Relaxed structures from a DFT study of these cases:
- a 2-atom Bi cluster on bare monoclinic HfO2(-111)
- a single Bi adatom on bare monoclinic HfO2(-111)
- a 3-atom Bi cluster on bare monoclinic HfO2(-111)
- a 4-atom Bi cluster on bare monoclinic HfO2(-111)
- a 5-atom Bi cluster on bare monoclinic HfO2(-111)
- a 6-atom Bi cluster on bare monoclinic HfO2(-111)

They can include metastable forms and reference structures, such as a clean host or a free molecule. Learned potentials proposed many of the starting structures, and made any amorphous part.

A slab (BiHf36O72, net moment 1 μB), relaxed in r2SCAN+rVV10 with the first 36 atoms held:
109
Lattice="11.8704 0 0 -4.9449 11.0328 0 0 0 27.3" pbc="T T F"
O 7.924 3.174 2
O 2.319 6.852 2
O -3.286 10.529 2
O 10.59 0.416 2.448
O 4.985 4.093 2.448
O -0.62 7.771 2.448
O 4.385 0.5 2.553
O -1.22 4.177 2.553
O 5.045 7.855 2.553
O 8.164 0.628 2.949
Hf 9.442 2.306 2.904
O 2.559 4.306 2.949
Hf 3.837 5.984 2.904
O -3.046 7.983 2.949
Hf -1.768 9.662 2.904
O 1.771 1.988 3.136
O 8.036 5.665 3.136
O 2.431 9.343 3.136
Hf 3.79 2.556 3.16
Hf -1.815 6.234 3.16
Hf 4.451 9.911 3.16
Hf 6.25 0.095 3.445
Hf 0.579 0.316 3.425
Hf 0.645 3.772 3.445
Hf 6.844 3.994 3.425
Hf 6.91 7.45 3.445
Hf 1.239 7.671 3.425
O 5.826 2.098 3.943
O 0.221 5.776 3.943
O 6.486 9.454 3.943
O -0.571 2.208 4.154
O 5.695 5.886 4.154
O 0.09 9.564 4.154
O 8.513 3.06 4.492
O 2.908 6.738 4.492
O -2.697 10.416 4.492
O 3.741 2.901 5.13
O -1.865 6.584 5.136
O 4.399 10.268 5.126
O 6.638 0.183 5.499
O 1.036 3.86 5.497
O 7.302 7.534 5.5
O 0.227 0.267 5.734
O 6.494 3.947 5.729
O 0.885 7.62 5.736
Hf 5.487 2.024 6.03
Hf -0.123 5.708 6.034
Hf 6.141 9.386 6.05
O 4.212 0.431 6.194
O -1.395 4.108 6.165
O 4.87 7.78 6.166
Hf -0.29 2.247 6.278
Hf 5.981 5.93 6.271
Hf 0.377 9.607 6.281
Hf 8.54 3.547 6.49
Hf 2.934 7.222 6.499
Hf -2.675 10.871 6.49
O 9.655 1.681 6.614
O 4.039 5.359 6.583
O -1.56 9.029 6.584
Hf 8.383 0.07 6.748
Hf 2.774 3.775 6.73
Hf -2.843 7.442 6.757
O 1.777 1.836 7.033
O 8.025 5.525 7.049
O 2.412 9.2 7.046
O 7.225 1.934 7.273
O 1.61 5.601 7.283
O -3.979 9.275 7.275
O 4.518 2.894 7.635
O 5.11 10.174 7.63
O -1.096 6.543 7.661
O -0.196 2.846 8.27
O 6.011 6.44 8.277
O 0.408 10.103 8.293
O 8.859 3.595 8.606
O 3.22 7.251 8.616
O -2.357 10.947 8.63
O 2.433 3.683 8.825
O 8.029 0.019 8.855
O -3.181 7.388 8.851
O 0.124 0.182 9.192
Hf 1.493 1.747 9.223
Hf 7.599 2.031 9.317
Hf 7.672 5.501 9.341
Hf 2.002 5.683 9.337
Hf 2.068 9.142 9.342
Hf -3.6 9.401 9.374
Hf 4.48 3.253 9.603
O 6.495 3.82 9.599
Hf -1.135 6.91 9.629
O 0.876 7.458 9.618
Hf 5.092 10.604 9.648
Hf -1.226 3.479 9.826
O 5.71 1.499 9.858
O 0.126 5.109 9.944
Hf 5.072 7.185 9.869
O 6.367 8.874 9.854
Hf -0.519 10.836 9.899
O 9.457 1.678 10.203
O 3.874 5.294 10.217
O -1.675 8.935 10.179
O 3.293 1.727 10.292
O -2.331 5.357 10.312
O 3.917 9.024 10.327
O 0.274 2.364 10.793
O 6.59 6.307 10.771
O 1.001 9.958 10.783
Bi 0.25 0.428 11.941

A slab (BiHf36O72, net moment 1 μB), relaxed in r2SCAN+rVV10 with the first 36 atoms held:
109
Lattice="11.8704 0 0 -4.9449 11.0328 0 0 0 27.3" pbc="T T F"
O 7.924 3.174 2
O 2.319 6.852 2
O -3.286 10.529 2
O 10.59 0.416 2.448
O 4.985 4.093 2.448
O -0.62 7.771 2.448
O 4.385 0.5 2.553
O -1.22 4.177 2.553
O 5.045 7.855 2.553
O 8.164 0.628 2.949
Hf 9.442 2.306 2.904
O 2.559 4.306 2.949
Hf 3.837 5.984 2.904
O -3.046 7.983 2.949
Hf -1.768 9.662 2.904
O 1.771 1.988 3.136
O 8.036 5.665 3.136
O 2.431 9.343 3.136
Hf 3.79 2.556 3.16
Hf -1.815 6.234 3.16
Hf 4.451 9.911 3.16
Hf 6.25 0.095 3.445
Hf 0.579 0.316 3.425
Hf 0.645 3.772 3.445
Hf 6.844 3.994 3.425
Hf 6.91 7.45 3.445
Hf 1.239 7.671 3.425
O 5.826 2.098 3.943
O 0.221 5.776 3.943
O 6.486 9.454 3.943
O -0.571 2.208 4.154
O 5.695 5.886 4.154
O 0.09 9.564 4.154
O 8.513 3.06 4.492
O 2.908 6.738 4.492
O -2.697 10.416 4.492
O 3.734 2.886 5.132
O -1.867 6.566 5.132
O 4.392 10.232 5.134
O 6.635 0.179 5.499
O 1.031 3.857 5.5
O 7.293 7.534 5.505
O 0.224 0.26 5.729
O 6.492 3.943 5.736
O 0.886 7.615 5.732
Hf 5.484 2.027 6.033
Hf -0.12 5.702 6.034
Hf 6.145 9.38 6.035
O 4.217 0.429 6.211
O -1.386 4.103 6.211
O 4.88 7.781 6.244
Hf -0.287 2.238 6.276
Hf 5.972 5.923 6.312
Hf 0.374 9.596 6.275
Hf 8.538 3.526 6.485
Hf 2.932 7.207 6.504
Hf -2.673 10.889 6.499
O 9.634 1.673 6.56
O 4.025 5.351 6.563
O -1.571 9.029 6.565
Hf 8.369 0.076 6.743
Hf 2.765 3.751 6.744
Hf -2.834 7.437 6.739
O 1.757 1.834 7.04
O 8.044 5.512 7.036
O 2.418 9.189 7.047
O 7.216 1.925 7.277
O 1.613 5.6 7.284
O -3.991 9.276 7.279
O 4.518 2.9 7.639
O -1.086 6.572 7.641
O 5.183 10.267 7.636
O -0.281 2.674 8.294
O 5.996 6.294 8.337
O 0.378 10.046 8.288
O 8.802 3.572 8.616
O 3.212 7.243 8.648
O -2.403 10.916 8.625
O 8.021 0.006 8.823
O 2.404 3.658 8.826
O -3.183 7.342 8.827
Hf 7.592 1.999 9.335
Hf 7.697 5.406 9.278
Hf 1.996 5.665 9.337
Hf 2.041 9.137 9.345
Hf -3.616 9.346 9.335
Hf 1.399 1.768 9.352
Hf 4.453 3.214 9.615
Hf -1.148 6.889 9.617
Hf 5.114 10.582 9.61
O 0.214 0.09 9.682
O 6.488 3.774 9.711
O 0.87 7.453 9.659
O 5.679 1.453 9.79
O 0.081 5.134 9.809
O 6.332 8.798 9.787
Hf -1.194 3.458 9.883
Hf 4.998 7.198 9.936
Hf -0.549 10.821 9.876
O 9.462 1.602 10.22
O 3.872 5.229 10.182
O -1.752 8.944 10.224
O 3.259 1.676 10.332
O -2.337 5.343 10.316
O 3.905 9.073 10.293
O 0.325 2.602 10.782
O 6.712 6.281 10.799
O 0.971 9.962 10.778
Bi 5.841 6.615 12.761

A slab (BiHf36O72, net moment 1 μB), relaxed in r2SCAN+rVV10 with the first 36 atoms held:
109
Lattice="11.8704 0 0 -4.9449 11.0328 0 0 0 27.3" pbc="T T F"
O 7.924 3.174 2
O 2.319 6.852 2
O -3.286 10.529 2
O 10.59 0.416 2.448
O 4.985 4.093 2.448
O -0.62 7.771 2.448
O 4.385 0.5 2.553
O -1.22 4.177 2.553
O 5.045 7.855 2.553
O 8.164 0.628 2.949
Hf 9.442 2.306 2.904
O 2.559 4.306 2.949
Hf 3.837 5.984 2.904
O -3.046 7.983 2.949
Hf -1.768 9.662 2.904
O 1.771 1.988 3.136
O 8.036 5.665 3.136
O 2.431 9.343 3.136
Hf 3.79 2.556 3.16
Hf -1.815 6.234 3.16
Hf 4.451 9.911 3.16
Hf 6.25 0.095 3.445
Hf 0.579 0.316 3.425
Hf 0.645 3.772 3.445
Hf 6.844 3.994 3.425
Hf 6.91 7.45 3.445
Hf 1.239 7.671 3.425
O 5.826 2.098 3.943
O 0.221 5.776 3.943
O 6.486 9.454 3.943
O -0.571 2.208 4.154
O 5.695 5.886 4.154
O 0.09 9.564 4.154
O 8.513 3.06 4.492
O 2.908 6.738 4.492
O -2.697 10.416 4.492
O 3.734 2.882 5.136
O -1.873 6.57 5.133
O 4.39 10.237 5.126
O 6.631 0.184 5.494
O 1.031 3.851 5.502
O 7.292 7.516 5.498
O 0.228 0.266 5.73
O 6.497 3.941 5.73
O 0.888 7.615 5.733
Hf 5.478 2.017 6.035
Hf -0.126 5.705 6.034
Hf 6.159 9.378 6.042
O 4.212 0.43 6.223
O -1.386 4.107 6.213
Hf -0.285 2.234 6.276
Hf 5.971 5.907 6.276
O 4.888 7.781 6.254
Hf 0.381 9.596 6.271
Hf 8.541 3.531 6.483
O 4.02 5.342 6.54
Hf 2.93 7.21 6.491
Hf -2.683 10.872 6.521
O 9.632 1.687 6.553
O -1.552 9.026 6.576
Hf 8.371 0.083 6.733
Hf 2.764 3.746 6.749
Hf -2.84 7.46 6.75
O 2.432 9.189 7.036
O 1.762 1.825 7.059
O 8.03 5.515 7.063
O 7.22 1.925 7.281
O 1.613 5.592 7.284
O -3.98 9.268 7.258
O -1.089 6.569 7.643
O 5.18 10.315 7.601
O 4.533 2.91 7.652
O -0.276 2.666 8.3
O 5.957 6.221 8.316
O 0.432 10.096 8.27
O 8.805 3.584 8.614
O 3.227 7.228 8.612
O -2.423 10.905 8.665
O 8.043 0 8.832
O 2.424 3.663 8.841
O -3.187 7.34 8.837
Hf 7.609 2.006 9.337
Hf 7.722 5.408 9.272
Hf 1.993 5.661 9.335
Hf 1.406 1.743 9.359
Hf 2.06 9.144 9.35
O 6.245 8.753 9.486
Hf -3.607 9.313 9.461
Hf 4.47 3.22 9.625
Hf -1.131 6.9 9.613
O 0.897 7.456 9.633
Hf 5.122 10.547 9.579
O 0.201 0.063 9.729
O 6.507 3.807 9.746
O 5.698 1.482 9.804
O 0.09 5.136 9.838
Hf 5.008 7.153 9.807
Hf -1.182 3.444 9.892
Hf -0.527 10.822 9.85
O -1.587 8.931 10.112
O 9.466 1.618 10.219
O 3.864 5.277 10.239
O 3.277 1.683 10.325
O -2.349 5.346 10.327
O 3.923 9.021 10.332
O 0.337 2.591 10.786
O 6.658 6.4 10.809
O 1.006 9.977 10.77
Bi 7.661 7.812 12.201

A slab (BiHf36O72, net moment 1 μB), relaxed in r2SCAN+rVV10 with the first 36 atoms held:
109
Lattice="11.8704 0 0 -4.9449 11.0328 0 0 0 27.3" pbc="T T F"
O 7.924 3.174 2
O 2.319 6.852 2
O -3.286 10.529 2
O 10.59 0.416 2.448
O 4.985 4.093 2.448
O -0.62 7.771 2.448
O 4.385 0.5 2.553
O -1.22 4.177 2.553
O 5.045 7.855 2.553
O 8.164 0.628 2.949
Hf 9.442 2.306 2.904
O 2.559 4.306 2.949
Hf 3.837 5.984 2.904
O -3.046 7.983 2.949
Hf -1.768 9.662 2.904
O 1.771 1.988 3.136
O 8.036 5.665 3.136
O 2.431 9.343 3.136
Hf 3.79 2.556 3.16
Hf -1.815 6.234 3.16
Hf 4.451 9.911 3.16
Hf 6.25 0.095 3.445
Hf 0.579 0.316 3.425
Hf 0.645 3.772 3.445
Hf 6.844 3.994 3.425
Hf 6.91 7.45 3.445
Hf 1.239 7.671 3.425
O 5.826 2.098 3.943
O 0.221 5.776 3.943
O 6.486 9.454 3.943
O -0.571 2.208 4.154
O 5.695 5.886 4.154
O 0.09 9.564 4.154
O 8.513 3.06 4.492
O 2.908 6.738 4.492
O -2.697 10.416 4.492
O 3.74 2.91 5.134
O -1.864 6.595 5.123
O 4.403 10.261 5.127
O 6.642 0.184 5.496
O 1.037 3.857 5.498
O 7.298 7.54 5.497
O 0.231 0.271 5.73
O 6.491 3.945 5.736
O 0.888 7.624 5.734
Hf 5.484 2.03 6.032
Hf -0.121 5.706 6.047
Hf 6.149 9.379 6.029
O 4.21 0.433 6.157
O -1.396 4.105 6.155
O 4.871 7.789 6.183
Hf -0.283 2.251 6.269
Hf 5.982 5.928 6.279
Hf 0.372 9.6 6.277
Hf 8.541 3.55 6.499
Hf 2.931 7.198 6.488
Hf -2.668 10.909 6.49
O 9.649 1.679 6.589
O 4.049 5.351 6.591
O -1.55 9.033 6.619
Hf 8.38 0.099 6.726
Hf -2.828 7.427 6.742
Hf 2.763 3.768 6.755
O 1.762 1.848 7.049
O 8.018 5.523 7.043
O 2.439 9.193 7.029
O 7.22 1.925 7.278
O 1.63 5.599 7.271
O -3.981 9.291 7.269
O -1.158 6.489 7.628
O 5.178 10.241 7.635
O 4.51 2.863 7.66
O -0.245 2.787 8.268
O 6.022 6.448 8.286
O 0.47 10.215 8.265
O 8.833 3.576 8.612
O 3.254 7.274 8.627
O -2.338 10.953 8.604
O 8.041 0.009 8.821
O 2.428 3.718 8.85
O -3.176 7.38 8.848
O 0.784 7.546 9.17
Hf 2.164 9.104 9.22
Hf 1.418 1.831 9.338
Hf 7.615 2.005 9.33
Hf 7.682 5.469 9.339
Hf -3.602 9.388 9.312
Hf 2.013 5.73 9.373
O 0.237 0.152 9.568
Hf 4.478 3.24 9.624
O 6.487 3.788 9.596
Hf -1.166 6.933 9.631
Hf 5.148 10.616 9.598
Hf -0.556 10.839 9.82
O 5.741 1.438 9.95
Hf -1.185 3.515 9.86
O 0.109 5.205 9.859
Hf 5.096 7.166 9.894
O 6.386 8.864 9.878
O 9.487 1.618 10.209
O 3.942 5.261 10.172
O -1.742 9.033 10.198
O 3.282 1.685 10.307
O -2.342 5.354 10.318
O 3.966 9.087 10.282
O 0.33 2.628 10.765
O 6.613 6.279 10.778
O 0.951 9.722 10.79
Bi 0.947 7.785 11.936

A slab (BiHf36O72, net moment 1 μB), relaxed in PBEsol with the first 36 atoms held:
109
Lattice="11.8704 0 0 -4.9449 11.0328 0 0 0 27.3" pbc="T T F"
O 7.924 3.174 2
O 2.319 6.852 2
O -3.286 10.529 2
O 10.59 0.416 2.448
O 4.985 4.093 2.448
O -0.62 7.771 2.448
O 4.385 0.5 2.553
O -1.22 4.177 2.553
O 5.045 7.855 2.553
O 8.164 0.628 2.949
Hf 9.442 2.306 2.904
O 2.559 4.306 2.949
Hf 3.837 5.984 2.904
O -3.046 7.983 2.949
Hf -1.768 9.662 2.904
O 1.771 1.988 3.136
O 8.036 5.665 3.136
O 2.431 9.343 3.136
Hf 3.79 2.556 3.16
Hf -1.815 6.234 3.16
Hf 4.451 9.911 3.16
Hf 6.25 0.095 3.445
Hf 0.579 0.316 3.425
Hf 0.645 3.772 3.445
Hf 6.844 3.994 3.425
Hf 6.91 7.45 3.445
Hf 1.239 7.671 3.425
O 5.826 2.098 3.943
O 0.221 5.776 3.943
O 6.486 9.454 3.943
O -0.571 2.208 4.154
O 5.695 5.886 4.154
O 0.09 9.564 4.154
O 8.513 3.06 4.492
O 2.908 6.738 4.492
O -2.697 10.416 4.492
O 3.733 2.883 5.134
O -1.873 6.571 5.132
O 4.391 10.239 5.125
O 6.63 0.186 5.492
O 1.029 3.853 5.5
O 7.291 7.517 5.496
O 0.229 0.265 5.726
O 6.498 3.941 5.727
O 0.889 7.615 5.729
Hf 5.475 2.013 6.028
Hf -0.129 5.701 6.028
Hf 6.157 9.373 6.034
O 4.208 0.428 6.212
O -1.39 4.105 6.206
O 4.883 7.779 6.241
Hf -0.281 2.237 6.273
Hf 5.974 5.911 6.273
Hf 0.384 9.6 6.267
Hf 8.536 3.529 6.482
O 4.024 5.344 6.547
Hf 2.925 7.208 6.49
Hf -2.689 10.87 6.52
O 9.635 1.687 6.559
O -1.55 9.028 6.58
Hf 8.372 0.086 6.736
Hf 2.765 3.75 6.75
Hf -2.838 7.465 6.75
O 2.427 9.19 7.036
O 1.757 1.826 7.058
O 8.026 5.515 7.062
O 7.22 1.923 7.278
O 1.613 5.59 7.28
O -3.981 9.267 7.255
O 4.529 2.904 7.645
O -1.092 6.565 7.637
O 5.179 10.305 7.599
O -0.269 2.683 8.294
O 5.962 6.249 8.31
O 0.437 10.116 8.263
O 8.804 3.588 8.612
O 3.225 7.232 8.612
O -2.422 10.909 8.662
O 8.043 0.004 8.829
O 2.423 3.665 8.837
O -3.184 7.343 8.831
Hf 7.612 2.011 9.332
Hf 7.723 5.409 9.262
Hf 1.994 5.665 9.33
Hf 2.059 9.144 9.341
Hf 1.406 1.742 9.35
O 6.25 8.758 9.516
Hf -3.599 9.317 9.457
Hf 4.467 3.221 9.615
Hf -1.135 6.901 9.607
O 0.892 7.458 9.613
Hf 5.121 10.547 9.574
O 0.202 0.063 9.72
O 6.501 3.812 9.722
O 5.704 1.49 9.827
Hf 5.008 7.155 9.808
Hf -0.522 10.827 9.845
Hf -1.178 3.445 9.886
O 0.094 5.143 9.858
O -1.585 8.935 10.107
O 9.467 1.622 10.212
O 3.864 5.276 10.23
O 3.278 1.685 10.312
O -2.347 5.346 10.314
O 3.921 9.024 10.321
O 0.334 2.583 10.78
O 6.652 6.386 10.806
O 1.002 9.971 10.762
Bi 7.666 7.813 12.166

A slab (BiHf36O72, net moment 1 μB), relaxed in rev-vdW-DF2 with the first 36 atoms held:
109
Lattice="11.8704 0 0 -4.9449 11.0328 0 0 0 27.3" pbc="T T F"
O 7.924 3.174 2
O 2.319 6.852 2
O -3.286 10.529 2
O 10.59 0.416 2.448
O 4.985 4.093 2.448
O -0.62 7.771 2.448
O 4.385 0.5 2.553
O -1.22 4.177 2.553
O 5.045 7.855 2.553
O 8.164 0.628 2.949
Hf 9.442 2.306 2.904
O 2.559 4.306 2.949
Hf 3.837 5.984 2.904
O -3.046 7.983 2.949
Hf -1.768 9.662 2.904
O 1.771 1.988 3.136
O 8.036 5.665 3.136
O 2.431 9.343 3.136
Hf 3.79 2.556 3.16
Hf -1.815 6.234 3.16
Hf 4.451 9.911 3.16
Hf 6.25 0.095 3.445
Hf 0.579 0.316 3.425
Hf 0.645 3.772 3.445
Hf 6.844 3.994 3.425
Hf 6.91 7.45 3.445
Hf 1.239 7.671 3.425
O 5.826 2.098 3.943
O 0.221 5.776 3.943
O 6.486 9.454 3.943
O -0.571 2.208 4.154
O 5.695 5.886 4.154
O 0.09 9.564 4.154
O 8.513 3.06 4.492
O 2.908 6.738 4.492
O -2.697 10.416 4.492
O 3.728 2.881 5.149
O -1.878 6.57 5.147
O 4.385 10.237 5.139
O 6.634 0.187 5.506
O 1.033 3.854 5.514
O 7.295 7.517 5.51
O 0.226 0.264 5.745
O 6.495 3.938 5.747
O 0.885 7.612 5.75
Hf -0.129 5.703 6.05
Hf 5.476 2.016 6.051
Hf 6.157 9.376 6.056
O 4.207 0.426 6.242
O -1.391 4.104 6.232
Hf -0.283 2.237 6.299
Hf 5.973 5.91 6.299
O 4.882 7.778 6.27
Hf 0.384 9.599 6.293
Hf 8.533 3.523 6.503
Hf 2.923 7.201 6.512
Hf -2.692 10.863 6.543
O 9.631 1.682 6.573
O 4.019 5.337 6.559
O -1.552 9.021 6.599
Hf 8.37 0.076 6.764
Hf 2.763 3.739 6.78
Hf -2.842 7.454 6.782
O 1.756 1.821 7.089
O 8.026 5.512 7.093
O 2.428 9.185 7.064
O 7.213 1.916 7.317
O 1.606 5.582 7.32
O -3.988 9.26 7.291
O 5.184 10.306 7.638
O 4.535 2.9 7.689
O -1.088 6.558 7.681
O -0.284 2.659 8.343
O 0.423 10.09 8.312
O 5.947 6.214 8.355
O 8.804 3.58 8.648
O 3.227 7.224 8.647
O -2.424 10.9 8.702
O 2.42 3.653 8.884
O -3.189 7.333 8.881
O 3.096 11.024 8.874
Hf 7.717 5.402 9.32
Hf 1.401 1.734 9.411
Hf 7.606 2 9.386
Hf 1.99 5.655 9.384
Hf 2.057 9.137 9.402
O 6.241 8.741 9.537
Hf -3.61 9.306 9.518
Hf 5.117 10.535 9.63
Hf 4.462 3.21 9.677
Hf -1.139 6.889 9.665
O 0.891 7.449 9.681
O 0.197 0.054 9.793
O 6.5 3.801 9.803
O 5.695 1.472 9.865
O 0.088 5.127 9.903
Hf 5.002 7.14 9.868
Hf -0.534 10.811 9.909
Hf -1.191 3.432 9.952
O -1.593 8.922 10.183
O 9.455 1.612 10.29
O 3.853 5.268 10.308
O 3.269 1.672 10.394
O -2.357 5.333 10.393
O 3.918 9.01 10.402
O 1.006 9.967 10.834
O 0.335 2.579 10.852
O 6.656 6.387 10.871
Bi 7.647 7.83 12.281

A slab (Bi2Hf36O72), relaxed in r2SCAN+rVV10 with the first 36 atoms held:
110
Lattice="11.8704 0 0 -4.9449 11.0328 0 0 0 27.3" pbc="T T F"
O 7.924 3.174 2
O 2.319 6.852 2
O -3.286 10.529 2
O 10.59 0.416 2.448
O 4.985 4.093 2.448
O -0.62 7.771 2.448
O 4.385 0.5 2.553
O -1.22 4.177 2.553
O 5.045 7.855 2.553
O 8.164 0.628 2.949
Hf 9.442 2.306 2.904
O 2.559 4.306 2.949
Hf 3.837 5.984 2.904
O -3.046 7.983 2.949
Hf -1.768 9.662 2.904
O 1.771 1.988 3.136
O 8.036 5.665 3.136
O 2.431 9.343 3.136
Hf 3.79 2.556 3.16
Hf -1.815 6.234 3.16
Hf 4.451 9.911 3.16
Hf 6.25 0.095 3.445
Hf 0.579 0.316 3.425
Hf 0.645 3.772 3.445
Hf 6.844 3.994 3.425
Hf 6.91 7.45 3.445
Hf 1.239 7.671 3.425
O 5.826 2.098 3.943
O 0.221 5.776 3.943
O 6.486 9.454 3.943
O -0.571 2.208 4.154
O 5.695 5.886 4.154
O 0.09 9.564 4.154
O 8.513 3.06 4.492
O 2.908 6.738 4.492
O -2.697 10.416 4.492
O 3.738 2.909 5.123
O -1.868 6.569 5.133
O 4.398 10.263 5.135
O 6.639 0.171 5.497
O 1.031 3.862 5.496
O 7.301 7.532 5.498
O 0.228 0.265 5.736
O 6.491 3.947 5.731
O 0.889 7.62 5.731
Hf 5.494 2.025 6.042
Hf -0.123 5.698 6.034
Hf 6.141 9.387 6.031
O 4.218 0.425 6.192
O -1.393 4.105 6.209
O 4.871 7.787 6.178
Hf -0.281 2.248 6.28
Hf 5.975 5.921 6.274
Hf 0.378 9.6 6.273
Hf 8.531 3.504 6.5
Hf 2.931 7.225 6.49
Hf -2.668 10.896 6.497
O 9.657 1.671 6.585
O 4.044 5.361 6.599
O -1.571 9.028 6.564
Hf 2.77 3.756 6.737
Hf -2.832 7.445 6.736
Hf 8.363 0.094 6.763
O 1.766 1.843 7.042
O 8.035 5.502 7.054
O 2.425 9.202 7.052
O 7.23 1.921 7.258
O 1.616 5.609 7.282
O -3.993 9.276 7.28
O 4.466 2.859 7.614
O -1.084 6.571 7.643
O 5.172 10.23 7.65
O -0.227 2.752 8.285
O 6.052 6.487 8.277
O 0.388 10.052 8.283
O 3.243 7.257 8.611
O -2.375 10.921 8.614
O 8.846 3.574 8.65
O 2.446 3.697 8.846
O -3.176 7.352 8.826
O 8.026 0.027 8.86
Hf 7.734 5.413 9.243
Hf 1.424 1.784 9.343
O 6.425 3.846 9.309
Hf 2.005 5.697 9.331
Hf -3.595 9.355 9.332
Hf 7.628 2.029 9.437
Hf 2.059 9.171 9.352
O 0.236 0.103 9.617
Hf 4.469 3.227 9.591
Hf -1.132 6.916 9.614
O 0.894 7.483 9.644
Hf 5.145 10.586 9.614
O 5.663 1.477 9.688
O 0.103 5.168 9.847
Hf 5.032 7.183 9.815
Hf -1.161 3.468 9.888
O 6.387 8.8 9.902
Hf -0.54 10.853 9.859
O 9.61 1.558 10.136
O 3.884 5.336 10.226
O -1.737 8.951 10.225
O 3.27 1.678 10.328
O -2.333 5.384 10.309
O 3.937 9.03 10.311
O 0.362 2.606 10.781
O 6.572 6.176 10.805
O 0.992 10.007 10.776
Bi 7.148 2.509 12.507
Bi 6.254 5.091 12.73

A slab (Bi2Hf36O72), relaxed in r2SCAN+rVV10 with the first 36 atoms held:
110
Lattice="11.8704 0 0 -4.9449 11.0328 0 0 0 27.3" pbc="T T F"
O 7.924 3.174 2
O 2.319 6.852 2
O -3.286 10.529 2
O 10.59 0.416 2.448
O 4.985 4.093 2.448
O -0.62 7.771 2.448
O 4.385 0.5 2.553
O -1.22 4.177 2.553
O 5.045 7.855 2.553
O 8.164 0.628 2.949
Hf 9.442 2.306 2.904
O 2.559 4.306 2.949
Hf 3.837 5.984 2.904
O -3.046 7.983 2.949
Hf -1.768 9.662 2.904
O 1.771 1.988 3.136
O 8.036 5.665 3.136
O 2.431 9.343 3.136
Hf 3.79 2.556 3.16
Hf -1.815 6.234 3.16
Hf 4.451 9.911 3.16
Hf 6.25 0.095 3.445
Hf 0.579 0.316 3.425
Hf 0.645 3.772 3.445
Hf 6.844 3.994 3.425
Hf 6.91 7.45 3.445
Hf 1.239 7.671 3.425
O 5.826 2.098 3.943
O 0.221 5.776 3.943
O 6.486 9.454 3.943
O -0.571 2.208 4.154
O 5.695 5.886 4.154
O 0.09 9.564 4.154
O 8.513 3.06 4.492
O 2.908 6.738 4.492
O -2.697 10.416 4.492
O 3.726 2.879 5.132
O -1.87 6.555 5.136
O 4.394 10.245 5.132
O 6.629 0.165 5.504
O 1.031 3.86 5.498
O 7.295 7.529 5.499
O 0.229 0.259 5.735
O 6.495 3.944 5.728
O 0.893 7.616 5.733
Hf -0.118 5.696 6.036
Hf 6.143 9.379 6.033
Hf 5.48 2.036 6.057
O -1.386 4.108 6.22
O 4.878 7.786 6.206
O 4.227 0.422 6.262
Hf -0.278 2.243 6.272
Hf 5.977 5.913 6.276
Hf 0.366 9.588 6.278
Hf 8.538 3.525 6.502
Hf 2.936 7.206 6.484
O -1.589 9.019 6.53
Hf -2.677 10.883 6.494
O 9.654 1.668 6.569
O 4.025 5.368 6.557
Hf 8.373 0.091 6.741
Hf -2.838 7.425 6.743
Hf 2.779 3.751 6.76
O 1.762 1.833 7.051
O 8.025 5.506 7.056
O 2.422 9.192 7.061
O 7.245 1.922 7.255
O 1.617 5.596 7.29
O -3.998 9.264 7.283
O 4.511 2.954 7.62
O 5.17 10.241 7.643
O -1.072 6.588 7.651
O -0.256 2.716 8.279
O 5.995 6.375 8.291
O 0.344 9.874 8.321
O 8.807 3.551 8.64
O 3.189 7.267 8.618
O -2.394 10.888 8.606
O -3.179 7.343 8.836
O 3.066 11.014 8.835
O 2.432 3.67 8.867
Hf 1.384 1.778 9.346
Hf 7.673 5.438 9.338
Hf 1.994 5.683 9.345
Hf 2.102 9.086 9.281
Hf -3.617 9.336 9.339
O 5.593 1.387 9.437
Hf 7.587 1.987 9.365
O 0.219 0.095 9.633
O 6.473 3.758 9.617
Hf -1.14 6.897 9.626
Hf 5.122 10.571 9.612
Hf 4.441 3.182 9.672
O 0.079 5.147 9.804
O 0.898 7.474 9.773
O 6.345 8.81 9.847
Hf -0.592 10.838 9.81
Hf -1.2 3.463 9.864
Hf 5.074 7.119 9.888
O 9.54 1.569 10.148
O 3.849 5.315 10.229
O -1.75 8.949 10.246
O 3.239 1.615 10.313
O -2.336 5.359 10.32
O 3.909 9.03 10.335
O 0.323 2.606 10.776
O 6.59 6.247 10.78
O 1.043 10.086 10.82
Bi 7.036 0.314 12.421
Bi 5.963 2.848 12.535
